Relaxed surfaces of Te3InAs (R3m)

Miller indices refer to the conventional cell with roughly a = 4.2 Å, c = 32.0 Å. A slab's termination, or an adsorbate's site, needn't be the most stable one. Unless it was free, the lattice is the bulk crystal's, which may come from another functional.

A (0001) slab (1 As, 1 In and 3 Te atoms), relaxed in r2SCAN+rVV10 with the first atom held:
5
Lattice="4.2459 0 0 -2.123 3.6771 0 0 0 21.6194" pbc="T T F"
Te 0 2.451 11.295
Te 0 0 7.18
In 0 2.451 8.58
As 2.123 1.226 12.971
Te 0 0 14.46

A (01-15) slab (10 As, 10 In and 30 Te atoms), relaxed in r2SCAN+rVV10 with the first 26 atoms held:
50
Lattice="8.4919 0 0 2.123 12.1022 0 0 0 30.3051" pbc="T T F"
Te 4.246 7.654 11.727
Te 8.492 7.654 11.727
Te 4.246 2.856 11.752
Te 8.492 2.856 11.752
Te 2.123 10.995 12.267
Te 6.369 10.995 12.267
In 2.123 3.432 13.512
In 6.369 3.432 13.512
As 2.123 8.462 13.623
As 6.369 8.462 13.623
Te 2.123 0.994 14.922
Te 6.369 0.994 14.922
Te 2.123 5.792 14.897
Te 6.369 5.792 14.897
Te 4.246 9.133 15.438
Te 8.492 9.133 15.438
In 4.246 1.57 16.682
In 8.492 1.57 16.682
As 4.246 6.6 16.794
As 8.492 6.6 16.794
Te 4.246 3.93 18.068
Te 8.492 3.93 18.068
Te 2.123 11.234 18.093
Te 6.369 11.234 18.093
Te 2.123 7.271 18.609
Te 6.369 7.271 18.609
As 8.487 0.369 7.931
Te 6.445 10.024 8.28
Te 2.086 5.231 8.383
Te 2.13 9.904 8.398
Te 6.34 5.208 8.581
Te 6.312 1.005 9.325
Te 2.082 0.947 9.439
In 6.353 7.786 9.739
As 8.317 10.612 10.224
In 4.055 5.213 10.265
In 8.62 5.215 10.281
As 4.066 10.563 10.404
As 6.314 4.751 19.71
In 8.464 11.715 19.908
As 2.032 4.801 19.98
In 4.255 11.403 20.008
Te 6.593 2.14 21.093
Te 2.048 1.939 21.151
In 9.9 8.32 21.362
Te 4.268 5.251 21.714
Te 8.723 5.741 21.748
Te 4.073 9.159 21.663
Te 7.86 10.036 21.972
As 4.308 2.667 22.353

A (10-17) slab (12 As, 12 In and 36 Te atoms), relaxed in r2SCAN+rVV10 with the first 30 atoms held:
60
Lattice="8.4919 0 0 -2.123 13.5099 0 0 0 31.3821" pbc="T T F"
Te 0 6.561 12.786
Te 4.246 6.561 12.786
In 2.123 8.412 12.851
In 6.369 8.412 12.851
As 0 1.41 13.847
As 4.246 1.41 13.847
Te 2.123 3.345 13.843
Te 6.369 3.345 13.843
Te 0 12.861 13.953
Te 4.246 12.861 13.953
Te 2.123 8.897 15.626
Te 6.369 8.897 15.626
In 0 10.747 15.691
In 4.246 10.747 15.691
As 2.123 3.745 16.688
As 6.369 3.745 16.688
Te 0 5.68 16.684
Te 4.246 5.68 16.684
Te 0 1.687 16.794
Te 4.246 1.687 16.794
Te 0 11.232 18.466
Te 4.246 11.232 18.466
In 2.123 13.083 18.531
In 6.369 13.083 18.531
As 0 6.081 19.528
As 4.246 6.081 19.528
Te 2.123 8.015 19.524
Te 6.369 8.015 19.524
Te 2.123 4.022 19.634
Te 6.369 4.022 19.634
In 2.128 6.222 6.87
Te -0.068 12.378 8.322
Te 4.319 12.372 8.32
Te 0.048 8.177 8.425
Te 4.205 8.171 8.438
As 2.128 9.865 8.75
As 6.373 10.723 8.681
Te 6.372 4.272 9.349
Te 2.118 4.191 9.431
In -0.003 5.874 10.028
In 4.248 5.859 10.03
Te 4.251 1.277 10.919
As 4.247 12.947 10.949
As -0.002 12.964 10.948
Te -0.007 1.29 10.986
Te 2.121 10.677 11.287
Te 6.373 10.822 11.387
Te 4.199 0.192 21.31
Te 8.402 0.217 21.271
In 2.016 2.013 21.538
In 6.312 2.06 21.6
As 1.951 7.807 22.168
As 6.568 8.25 22.164
Te 0.115 6 22.436
Te -0.626 10.515 22.466
Te 5.093 10.528 22.537
Te 4.142 6.337 22.57
In 3.94 3.868 23.813
Te 6.552 3.182 24.115
Te 1.756 2.405 24.285
